Relaxed structures: amorphous Al0.9Ba0.1O1.45 on GaN

The learned potential PET-MAD made the insulator by melting and quenching. DFT then relaxed each cell, the stacks only partly.

A periodic stack with two interfaces, and hydrogen caps where the channel is cut (Al46Ba5Ga120H18N120O83), relaxed in r2SCAN:
392
Lattice="9.5674 5.5237 0 -9.5674 5.5237 0 0 0 47.3124" pbc="T T T"
Ga 1.618 8.244 0.03
Ga 3.191 5.463 0.078
Ga -4.808 8.228 0.114
Ga -1.583 8.271 0.089
Ga -0.004 5.533 0.176
N 6.414 7.338 0.535
N -0.05 1.849 0.624
N -4.796 4.548 0.624
N -3.181 7.322 0.632
N 1.574 10.093 0.607
N -1.63 4.604 0.65
N 1.596 4.591 0.694
N 4.797 4.564 0.67
N -6.415 7.342 0.681
N 3.197 7.323 0.658
N 0.014 7.377 0.707
N -1.614 10.105 0.682
Ga -3.178 1.843 2.541
Ga -0.013 1.848 2.567
Ga 3.175 1.838 2.608
Ga -4.786 4.593 2.57
Ga -1.61 4.596 2.595
Ga 1.601 4.596 2.621
Ga 4.79 4.602 2.615
Ga 7.971 4.607 2.607
Ga -3.185 7.353 2.599
Ga 0.006 7.373 2.636
Ga 3.193 7.364 2.598
Ga 1.591 10.125 2.575
N 0 0 3.237
N -4.784 2.762 3.237
N -1.595 2.762 3.237
N 1.595 2.762 3.237
N 4.784 2.762 3.237
N -6.378 5.524 3.237
N -3.189 5.524 3.237
N 0 5.524 3.237
N 3.189 5.524 3.237
N 6.378 5.524 3.237
N -1.595 8.286 3.237
N 1.595 8.286 3.237
Ga 0 0 5.194
Ga -4.784 2.762 5.194
Ga -1.595 2.762 5.194
Ga 1.595 2.762 5.194
Ga 4.784 2.762 5.194
Ga -6.378 5.524 5.194
Ga -3.189 5.524 5.194
Ga 0 5.524 5.194
Ga 3.189 5.524 5.194
Ga 6.378 5.524 5.194
Ga -1.595 8.286 5.194
Ga 1.595 8.286 5.194
N -3.189 1.841 5.835
N 0 1.841 5.835
N 3.189 1.841 5.835
N -7.973 4.603 5.835
N -4.784 4.603 5.835
N -1.595 4.603 5.835
N 1.595 4.603 5.835
N 4.784 4.603 5.835
N 7.973 4.603 5.835
N -3.189 7.365 5.835
N 0 7.365 5.835
N 3.189 7.365 5.835
Ga -3.189 1.841 7.791
Ga 0 1.841 7.791
Ga 3.189 1.841 7.791
Ga -7.973 4.603 7.791
Ga -4.784 4.603 7.791
Ga -1.595 4.603 7.791
Ga 1.595 4.603 7.791
Ga 4.784 4.603 7.791
Ga 7.973 4.603 7.791
Ga -3.189 7.365 7.791
Ga 0 7.365 7.791
Ga 3.189 7.365 7.791
N 0 0 8.432
N -4.784 2.762 8.432
N -1.595 2.762 8.432
N 1.595 2.762 8.432
N 4.784 2.762 8.432
N -6.378 5.524 8.432
N -3.189 5.524 8.432
N 0 5.524 8.432
N 3.189 5.524 8.432
N 6.378 5.524 8.432
N -1.595 8.286 8.432
N 1.595 8.286 8.432
Ga 0 0 10.389
Ga -4.784 2.762 10.389
Ga -1.595 2.762 10.389
Ga 1.595 2.762 10.389
Ga 4.784 2.762 10.389
Ga -6.378 5.524 10.389
Ga -3.189 5.524 10.389
Ga 0 5.524 10.389
Ga 3.189 5.524 10.389
Ga 6.378 5.524 10.389
Ga -1.595 8.286 10.389
Ga 1.595 8.286 10.389
N -3.189 1.841 11.029
N 0 1.841 11.029
N 3.189 1.841 11.029
N -7.973 4.603 11.029
N -4.784 4.603 11.029
N -1.595 4.603 11.029
N 1.595 4.603 11.029
N 4.784 4.603 11.029
N 7.973 4.603 11.029
N -3.189 7.365 11.029
N 0 7.365 11.029
N 3.189 7.365 11.029
H -3.189 1.841 12.049
H 0 1.841 12.049
H 3.189 1.841 12.049
H -7.973 4.603 12.049
H -1.595 4.603 12.049
H 4.784 4.603 12.049
H -3.189 7.365 12.049
H 0 7.365 12.049
H 3.189 7.365 12.049
H -3.189 1.841 16.009
H 0 1.841 16.009
H 3.189 1.841 16.009
H -7.973 4.603 16.009
H -1.595 4.603 16.009
H 4.784 4.603 16.009
H -3.189 7.365 16.009
H 0 7.365 16.009
H 3.189 7.365 16.009
N -3.189 1.841 17.029
N 0 1.841 17.029
N 3.189 1.841 17.029
N -7.973 4.603 17.029
N -4.784 4.603 17.029
N -1.595 4.603 17.029
N 1.595 4.603 17.029
N 4.784 4.603 17.029
N 7.973 4.603 17.029
N -3.189 7.365 17.029
N 0 7.365 17.029
N 3.189 7.365 17.029
Ga 0 0 17.669
Ga -4.784 2.762 17.669
Ga -1.595 2.762 17.669
Ga 1.595 2.762 17.669
Ga 4.784 2.762 17.669
Ga -6.378 5.524 17.669
Ga -3.189 5.524 17.669
Ga 0 5.524 17.669
Ga 3.189 5.524 17.669
Ga 6.378 5.524 17.669
Ga -1.595 8.286 17.669
Ga 1.595 8.286 17.669
N 0 0 19.626
N -4.784 2.762 19.626
N -1.595 2.762 19.626
N 1.595 2.762 19.626
N 4.784 2.762 19.626
N -6.378 5.524 19.626
N -3.189 5.524 19.626
N 0 5.524 19.626
N 3.189 5.524 19.626
N 6.378 5.524 19.626
N -1.595 8.286 19.626
N 1.595 8.286 19.626
Ga -3.189 1.841 20.266
Ga 0 1.841 20.266
Ga 3.189 1.841 20.266
Ga -7.973 4.603 20.266
Ga -4.784 4.603 20.266
Ga -1.595 4.603 20.266
Ga 1.595 4.603 20.266
Ga 4.784 4.603 20.266
Ga 7.973 4.603 20.266
Ga -3.189 7.365 20.266
Ga 0 7.365 20.266
Ga 3.189 7.365 20.266
N -3.189 1.841 22.223
N 0 1.841 22.223
N 3.189 1.841 22.223
N -7.973 4.603 22.223
N -4.784 4.603 22.223
N -1.595 4.603 22.223
N 1.595 4.603 22.223
N 4.784 4.603 22.223
N 7.973 4.603 22.223
N -3.189 7.365 22.223
N 0 7.365 22.223
N 3.189 7.365 22.223
Ga 0 0 22.863
Ga -4.784 2.762 22.863
Ga -1.595 2.762 22.863
Ga 1.595 2.762 22.863
Ga 4.784 2.762 22.863
Ga -6.378 5.524 22.863
Ga -3.189 5.524 22.863
Ga 0 5.524 22.863
Ga 3.189 5.524 22.863
Ga 6.378 5.524 22.863
Ga -1.595 8.286 22.863
Ga 1.595 8.286 22.863
N 0 0 24.82
N -4.784 2.762 24.82
N -1.595 2.762 24.82
N 1.595 2.762 24.82
N 4.784 2.762 24.82
N -6.378 5.524 24.82
N -3.189 5.524 24.82
N 0 5.524 24.82
N 3.189 5.524 24.82
N 6.378 5.524 24.82
N -1.595 8.286 24.82
N 1.595 8.286 24.82
Ga -7.964 4.597 25.44
Ga -4.782 4.607 25.425
Ga -1.602 4.604 25.431
Ga 0 7.364 25.431
Ga 6.381 7.361 25.434
Ga 3.176 1.849 25.52
Ga 0.018 1.855 25.474
Ga 1.603 4.611 25.5
Ga 4.788 4.607 25.519
Ga 7.97 4.619 25.464
Ga -3.2 7.372 25.489
Ga 3.187 7.367 25.455
N -3.182 1.841 27.339
N -4.769 4.63 27.342
N -1.625 4.611 27.335
N -0.009 7.368 27.346
N 0.079 1.891 27.437
N -7.937 4.588 27.365
N 7.997 4.669 27.412
N 3.196 7.402 27.388
N 3.143 1.853 27.535
N 4.803 4.623 27.512
N 1.627 4.681 27.493
N -3.221 7.404 27.47
Ga -4.748 2.791 27.946
Ga 0.067 0.038 27.968
Ga -1.592 2.748 27.981
Ga -6.343 5.475 28.029
Ga -3.198 5.53 27.994
Ga -0.064 5.548 27.997
Ga -1.576 8.317 27.98
Ga 1.578 8.272 27.997
Ga 3.243 5.613 28.14
Ga 6.422 5.584 28.11
Ga 4.744 2.78 28.192
Ga 1.59 2.89 28.223
O -1.508 2.725 29.752
O -4.655 2.816 29.767
O -9.133 5.316 29.774
O -0.435 5.321 29.772
O -1.395 8.454 29.766
O -6.183 5.045 29.869
O -3.297 5.292 29.86
O 6.383 5.905 29.945
O 1.326 8.142 29.853
O 4.501 2.672 30.024
O 3.437 6.087 29.964
O 1.778 3.519 30.24
Al -1.904 4.233 30.49
Al -0.098 9.279 30.55
Al -4.657 4.321 30.788
Al -7.657 5.311 30.799
Al 4.918 6.832 30.759
Al 2.292 7.124 30.947
Al 3.148 2.716 31.118
Al 0.635 4.723 31.061
Al 7.335 5.963 31.489
Ba -2.953 7.514 31.487
O -7.325 6.779 31.646
O -3.216 3.671 31.7
O 1.466 5.971 31.926
O 3.6 7.861 31.883
O 1.16 9.643 31.869
O -1.301 10.024 31.857
O -0.826 4.349 31.96
O 5.698 6.138 32.236
O -5.444 4.963 32.45
O -1.476 1.613 32.559
O 3.99 2.556 32.792
Al -1.924 3.359 32.934
Al -6.315 6.436 33.09
Al -0.044 9.723 33.19
Al -5.795 3.388 33.337
O -0.465 8.144 33.694
O -3.195 7.707 33.92
Al 5.478 6.23 33.996
Al -0.96 1.375 34.279
O -2.853 4.021 34.334
O 2.359 9.257 34.279
O -0.537 3.071 34.366
Al 4.933 3.082 34.358
O -9.493 5.492 34.378
O 4.678 7.781 34.383
O 4.738 4.781 34.475
O -7.016 6.469 34.64
Ba 1.556 6.743 34.688
Al -1.684 7.499 34.775
O 6.925 6.766 34.961
O -0.873 5.985 35.181
Al -1.332 4.34 35.307
Al -7.924 4.866 35.467
Al -3.484 2.814 35.568
O -5 7.868 35.959
Al 2.887 1.771 36.275
O -2.155 8.315 36.268
O 0.6 9.213 36.306
O 1.749 3.038 36.628
O -2.014 3.589 36.691
O -7.051 5.625 36.866
O -4.43 3.103 37.038
Al -3.596 7.627 37.143
Al -0.842 9.104 37.245
O -3.542 5.973 37.629
Al -3.276 4.274 37.743
O 8.099 5.078 38.066
Al 1.403 3.698 38.185
O -3.742 8.781 38.475
O 0.148 5.066 38.602
Al -6.776 5.667 38.607
O -6.077 7.251 38.644
O -0.903 8.062 38.616
O 0.056 2.443 38.89
O 2.864 4.374 38.89
Ba 4.094 7.036 38.932
Al -0.391 0.675 39.052
Al 4.179 3.271 39.233
O -8.453 5.318 39.161
Al 0.089 6.807 39.279
Al -0.922 3.852 39.446
O -2.647 3.958 39.353
Al 7.021 4.394 39.446
O 1.661 7.609 39.364
O -6.21 4.343 39.657
Al 1.666 9.276 39.963
O 5.484 5.179 40.062
O 8.123 5.876 40.408
O 4.564 2.915 40.937
Ba -3.679 5.888 40.854
O -0.699 6.771 40.89
O -0.43 4.113 41.1
O -2.367 9.028 41.129
O 0.767 9.331 41.442
Al 5.615 4.37 41.635
Al -0.716 8.474 41.861
Al 7.993 5.96 42.143
O 2.015 2.406 42.173
Al 0.41 3.031 42.201
Al -0.545 5.634 42.279
Al 3.689 2.586 42.396
O 6.246 6.009 42.561
O -0.523 1.668 42.738
O -2.106 5.49 43.045
O -3.676 3.388 43.143
O -5.265 6.642 43.134
O -1.16 9.978 43.144
O 4.623 3.962 43.154
O 3.614 6.979 43.17
O -0.141 7.287 43.178
Al 5.284 7.353 43.19
O 0.447 4.455 43.304
Ba -8.041 5.542 43.438
Al -2.755 4.382 44.196
Al -4.963 6.486 44.824
Al 3.21 7.055 44.829
Al -1.528 9.986 44.843
Al 0.104 4.02 44.926
Al 4.757 4.288 44.854
Al 0.027 7.261 44.869
O -1.584 3.451 45.331
O 6.369 4.907 45.441
O -3.55 5.514 45.406
O 1.292 2.963 45.548
O 3.477 5.375 45.519
O 9.269 5.47 45.528
O -6.347 5.685 45.514
O 1.669 7.788 45.46
O 4.641 7.863 45.456
O -0.032 5.668 45.639
O -4.848 8.163 45.553
O -1.224 8.344 45.552
Ga -1.593 2.805 47.17
Ga 4.783 8.234 47.231
Ga 1.575 2.738 47.299
Ga -6.401 5.497 47.303
Ga -3.224 5.483 47.27
Ga 6.382 5.468 47.3
Ga 9.54 5.531 47.306

A periodic stack with two interfaces, and hydrogen caps where the channel is cut (Al46Ba5Ga120H18N120O83), relaxed in r2SCAN:
392
Lattice="9.5674 5.5237 0 -9.5674 5.5237 0 0 0 47.2231" pbc="T T T"
Ga 6.338 5.479 0.044
Ga -1.595 8.285 -0.004
Ga 1.615 2.739 0.052
Ga -3.235 5.515 0.113
Ga 3.166 5.466 0.093
Ga -4.814 8.266 0.09
Ga -4.76 2.779 0.176
N -0.03 1.829 0.547
N 0.049 7.364 0.477
N -1.614 4.599 0.648
N 3.198 7.331 0.625
N 1.577 10.083 0.579
N -4.818 4.622 0.734
N 1.57 4.575 0.707
N 4.772 4.571 0.698
N -6.381 7.333 0.698
N 6.399 7.319 0.653
N -3.187 7.37 0.667
N -1.621 10.109 0.657
Ga -0.008 1.836 2.547
Ga 0.019 7.371 2.521
Ga 1.592 10.115 2.538
Ga -3.176 1.833 2.605
Ga -4.795 4.617 2.64
Ga -1.593 4.6 2.593
Ga 1.59 4.597 2.623
Ga 4.784 4.6 2.628
Ga 7.973 4.603 2.591
Ga -6.379 7.356 2.616
Ga -3.186 7.37 2.611
Ga 3.176 7.365 2.583
N 0 0 3.237
N -4.784 2.762 3.237
N -1.595 2.762 3.237
N 1.595 2.762 3.237
N 4.784 2.762 3.237
N -6.378 5.524 3.237
N -3.189 5.524 3.237
N 0 5.524 3.237
N 3.189 5.524 3.237
N 6.378 5.524 3.237
N -1.595 8.286 3.237
N 1.595 8.286 3.237
Ga 0 0 5.194
Ga -4.784 2.762 5.194
Ga -1.595 2.762 5.194
Ga 1.595 2.762 5.194
Ga 4.784 2.762 5.194
Ga -6.378 5.524 5.194
Ga -3.189 5.524 5.194
Ga 0 5.524 5.194
Ga 3.189 5.524 5.194
Ga 6.378 5.524 5.194
Ga -1.595 8.286 5.194
Ga 1.595 8.286 5.194
N -3.189 1.841 5.835
N 0 1.841 5.835
N 3.189 1.841 5.835
N -7.973 4.603 5.835
N -4.784 4.603 5.835
N -1.595 4.603 5.835
N 1.595 4.603 5.835
N 4.784 4.603 5.835
N 7.973 4.603 5.835
N -3.189 7.365 5.835
N 0 7.365 5.835
N 3.189 7.365 5.835
Ga -3.189 1.841 7.792
Ga 0 1.841 7.792
Ga 3.189 1.841 7.792
Ga -7.973 4.603 7.792
Ga -4.784 4.603 7.792
Ga -1.595 4.603 7.792
Ga 1.595 4.603 7.792
Ga 4.784 4.603 7.792
Ga 7.973 4.603 7.792
Ga -3.189 7.365 7.792
Ga 0 7.365 7.792
Ga 3.189 7.365 7.792
N 0 0 8.432
N -4.784 2.762 8.432
N -1.595 2.762 8.432
N 1.595 2.762 8.432
N 4.784 2.762 8.432
N -6.378 5.524 8.432
N -3.189 5.524 8.432
N 0 5.524 8.432
N 3.189 5.524 8.432
N 6.378 5.524 8.432
N -1.595 8.286 8.432
N 1.595 8.286 8.432
Ga 0 0 10.389
Ga -4.784 2.762 10.389
Ga -1.595 2.762 10.389
Ga 1.595 2.762 10.389
Ga 4.784 2.762 10.389
Ga -6.378 5.524 10.389
Ga -3.189 5.524 10.389
Ga 0 5.524 10.389
Ga 3.189 5.524 10.389
Ga 6.378 5.524 10.389
Ga -1.595 8.286 10.389
Ga 1.595 8.286 10.389
N -3.189 1.841 11.029
N 0 1.841 11.029
N 3.189 1.841 11.029
N -7.973 4.603 11.029
N -4.784 4.603 11.029
N -1.595 4.603 11.029
N 1.595 4.603 11.029
N 4.784 4.603 11.029
N 7.973 4.603 11.029
N -3.189 7.365 11.029
N 0 7.365 11.029
N 3.189 7.365 11.029
H -3.189 1.841 12.049
H 0 1.841 12.049
H 3.189 1.841 12.049
H -7.973 4.603 12.049
H -1.595 4.603 12.049
H 4.784 4.603 12.049
H -3.189 7.365 12.049
H 0 7.365 12.049
H 3.189 7.365 12.049
H -3.189 1.841 16.009
H 0 1.841 16.009
H 3.189 1.841 16.009
H -7.973 4.603 16.009
H -1.595 4.603 16.009
H 4.784 4.603 16.009
H -3.189 7.365 16.009
H 0 7.365 16.009
H 3.189 7.365 16.009
N -3.189 1.841 17.029
N 0 1.841 17.029
N 3.189 1.841 17.029
N -7.973 4.603 17.029
N -4.784 4.603 17.029
N -1.595 4.603 17.029
N 1.595 4.603 17.029
N 4.784 4.603 17.029
N 7.973 4.603 17.029
N -3.189 7.365 17.029
N 0 7.365 17.029
N 3.189 7.365 17.029
Ga 0 0 17.669
Ga -4.784 2.762 17.669
Ga -1.595 2.762 17.669
Ga 1.595 2.762 17.669
Ga 4.784 2.762 17.669
Ga -6.378 5.524 17.669
Ga -3.189 5.524 17.669
Ga 0 5.524 17.669
Ga 3.189 5.524 17.669
Ga 6.378 5.524 17.669
Ga -1.595 8.286 17.669
Ga 1.595 8.286 17.669
N 0 0 19.626
N -4.784 2.762 19.626
N -1.595 2.762 19.626
N 1.595 2.762 19.626
N 4.784 2.762 19.626
N -6.378 5.524 19.626
N -3.189 5.524 19.626
N 0 5.524 19.626
N 3.189 5.524 19.626
N 6.378 5.524 19.626
N -1.595 8.286 19.626
N 1.595 8.286 19.626
Ga -3.189 1.841 20.266
Ga 0 1.841 20.266
Ga 3.189 1.841 20.266
Ga -7.973 4.603 20.266
Ga -4.784 4.603 20.266
Ga -1.595 4.603 20.266
Ga 1.595 4.603 20.266
Ga 4.784 4.603 20.266
Ga 7.973 4.603 20.266
Ga -3.189 7.365 20.266
Ga 0 7.365 20.266
Ga 3.189 7.365 20.266
N -3.189 1.841 22.223
N 0 1.841 22.223
N 3.189 1.841 22.223
N -7.973 4.603 22.223
N -4.784 4.603 22.223
N -1.595 4.603 22.223
N 1.595 4.603 22.223
N 4.784 4.603 22.223
N 7.973 4.603 22.223
N -3.189 7.365 22.223
N 0 7.365 22.223
N 3.189 7.365 22.223
Ga 0 0 22.863
Ga -4.784 2.762 22.863
Ga -1.595 2.762 22.863
Ga 1.595 2.762 22.863
Ga 4.784 2.762 22.863
Ga -6.378 5.524 22.863
Ga -3.189 5.524 22.863
Ga 0 5.524 22.863
Ga 3.189 5.524 22.863
Ga 6.378 5.524 22.863
Ga -1.595 8.286 22.863
Ga 1.595 8.286 22.863
N 0 0 24.82
N -4.784 2.762 24.82
N -1.595 2.762 24.82
N 1.595 2.762 24.82
N 4.784 2.762 24.82
N -6.378 5.524 24.82
N -3.189 5.524 24.82
N 0 5.524 24.82
N 3.189 5.524 24.82
N 6.378 5.524 24.82
N -1.595 8.286 24.82
N 1.595 8.286 24.82
Ga -1.608 4.602 25.403
Ga 1.62 4.592 25.435
Ga 0.008 7.391 25.415
Ga 0.002 1.832 25.48
Ga -7.957 4.616 25.519
Ga -4.792 4.595 25.492
Ga 4.776 4.608 25.475
Ga 7.98 4.613 25.462
Ga -6.364 7.355 25.501
Ga -3.204 7.38 25.465
Ga 3.185 7.367 25.494
Ga 6.366 7.364 25.453
N -0.016 1.841 27.445
N -4.749 4.58 27.436
N -1.589 4.646 27.357
N 1.608 4.598 27.394
N 4.754 4.657 27.416
N -3.229 7.426 27.419
N 0.016 7.396 27.369
N 3.161 7.383 27.438
N 6.374 7.365 27.383
N -1.575 10.133 27.399
N -7.918 4.653 27.471
N -6.342 7.372 27.451
Ga 0.027 5.551 27.69
Ga -1.612 2.798 27.95
Ga 6.388 5.519 27.976
Ga -3.204 5.572 28.01
Ga -1.595 8.288 27.983
Ga 1.592 2.735 28.055
Ga 4.761 2.842 28.106
Ga -9.548 5.524 28.141
Ga 1.61 8.328 28.118
Ga 4.762 8.27 28.116
Ga -6.294 5.539 28.225
Ga 3.167 5.582 28.161
O -2.018 3.035 29.744
O -2.828 5.804 29.778
O -1.46 8.258 29.817
O 1.74 2.735 29.851
O 6.413 5.639 29.859
O 4.787 7.885 29.908
O 1.359 8.312 29.917
O -0.008 10.831 29.95
O 4.715 3.336 29.988
O 2.9 5.41 29.96
O -5.852 5.568 29.971
Al 6.373 7.362 30.406
Al 2.967 3.756 30.54
Al -0.045 9.174 30.552
Al -2.058 4.521 30.82
Al 5.791 4.398 30.977
Al -2.463 7.246 30.98
Al -4.941 5.423 31.452
O -1.283 6.058 31.605
O -3.623 4.136 31.748
Ba 2.799 7.575 31.921
O -2.624 8.943 31.875
Ba 1.115 1.267 31.983
O -2.614 1.6 32.038
O -3.957 6.832 31.972
O -1.038 3.663 32.147
O 2.834 3.479 32.227
O 0.072 9.15 32.292
O 5.019 5.263 32.386
O -6.213 5.302 32.659
Al -2.686 3.188 32.982
Al -0.898 5.192 33.075
Al 6.282 6.122 33.33
Al -1.381 9.103 33.262
Al 3.781 4.291 33.429
Al -3.768 7.461 33.644
O 7.624 5.159 33.926
O -1.995 7.555 33.962
O -2.161 4.489 34.12
O 0.2 6.033 34.091
O 5.815 7.665 34.109
O 4.881 3.261 34.287
O 2.949 5.537 34.291
Al -5.997 5.417 34.394
O -4.325 6.096 34.68
O -6.064 3.755 34.972
Al 1.454 5.265 35.168
O -7.041 6.465 35.278
Al -0.604 7.215 35.317
Al -3.002 5.225 35.429
O -0.5 9.011 35.412
O 1.254 3.564 35.474
Al 4.806 8.252 35.48
Al 8.279 5.129 35.656
O -0.062 0.765 35.998
Al 1.272 1.91 36.103
O -3.658 3.9 36.327
O -1.9 6.313 36.281
O 0.875 6.539 36.361
O 6.838 5.333 36.561
O 4.517 7.1 36.683
Ba 4.342 3.192 37.027
Ba 1.855 9.808 37.075
Al 5.751 6.252 37.542
O 1.824 1.983 37.821
Al -2.054 6.35 38.025
Al -3.828 3.765 38.089
Al 1.187 6.27 38.115
O -5.312 4.647 38.418
O 1.806 4.698 38.447
O -3.142 2.144 38.515
O -3.297 7.433 38.516
O -2.457 4.718 38.662
O 5.111 5.082 38.652
O 1.993 7.692 38.712
O -0.475 6.244 38.817
Al 1.392 3.14 39.054
O -0.468 3.05 39.559
Al -1.9 1.949 39.73
Al -1.115 4.928 39.909
Al -5.768 4.944 40.092
O 7.425 5.704 40.239
Al -3.671 7.218 40.209
Al 2.616 8.21 40.224
Al 5.707 4.976 40.253
O -7.395 4.39 40.511
O -5.201 3.23 40.562
O -5.234 6.51 40.684
O 2.153 2.996 40.775
O 5.309 3.297 40.789
O -2.365 6.099 40.797
O 0.056 4.787 41.261
O 4.891 6.189 41.321
O 2.286 6.971 41.437
O -2.503 2.326 41.454
Al 3.779 2.581 41.727
Al 0.604 3.031 41.733
O -0.023 1.373 41.77
Al 5.324 7.937 41.763
Al 7.955 6.239 41.887
Al 0.803 6.191 42.112
Al 3.455 5.784 42.358
Al -2.029 6.325 42.51
O -0.495 7.099 42.706
O 4.07 4.128 42.966
O -6.528 7.16 43.034
Ba -8.195 5.032 43.114
O 7.736 5.028 43.053
O -3.376 7.23 43.105
O -4.625 3.436 43.235
O 1.908 5.435 43.223
O -2.125 4.744 43.397
O 0.494 3.368 43.476
O 4.284 6.559 43.77
Al -0.841 4.025 44.336
Al -3.436 4.068 44.534
Al 4.616 4.925 44.491
Al 3.844 8.094 44.479
Al 1.704 4.351 44.59
Al 7.745 4.565 44.7
Al -6.332 7.282 44.73
Al -3.329 7.324 44.788
O 2.256 8.312 45.18
O -1.958 3.11 45.327
O 0.196 4.98 45.431
O 6.164 5.167 45.384
O -6.468 5.689 45.388
O -4.827 8.118 45.392
O -2.001 8.383 45.367
O -0.347 10.719 45.377
O 1.968 2.764 45.459
O 3.176 5.023 45.53
O -3.363 5.666 45.483
O -4.545 3.109 45.632
Ga 1.702 8.291 46.956
Ga -0.02 10.999 47.142
Ga -1.645 2.768 47.152
Ga -6.396 5.495 47.187
Ga 0.003 5.472 47.217
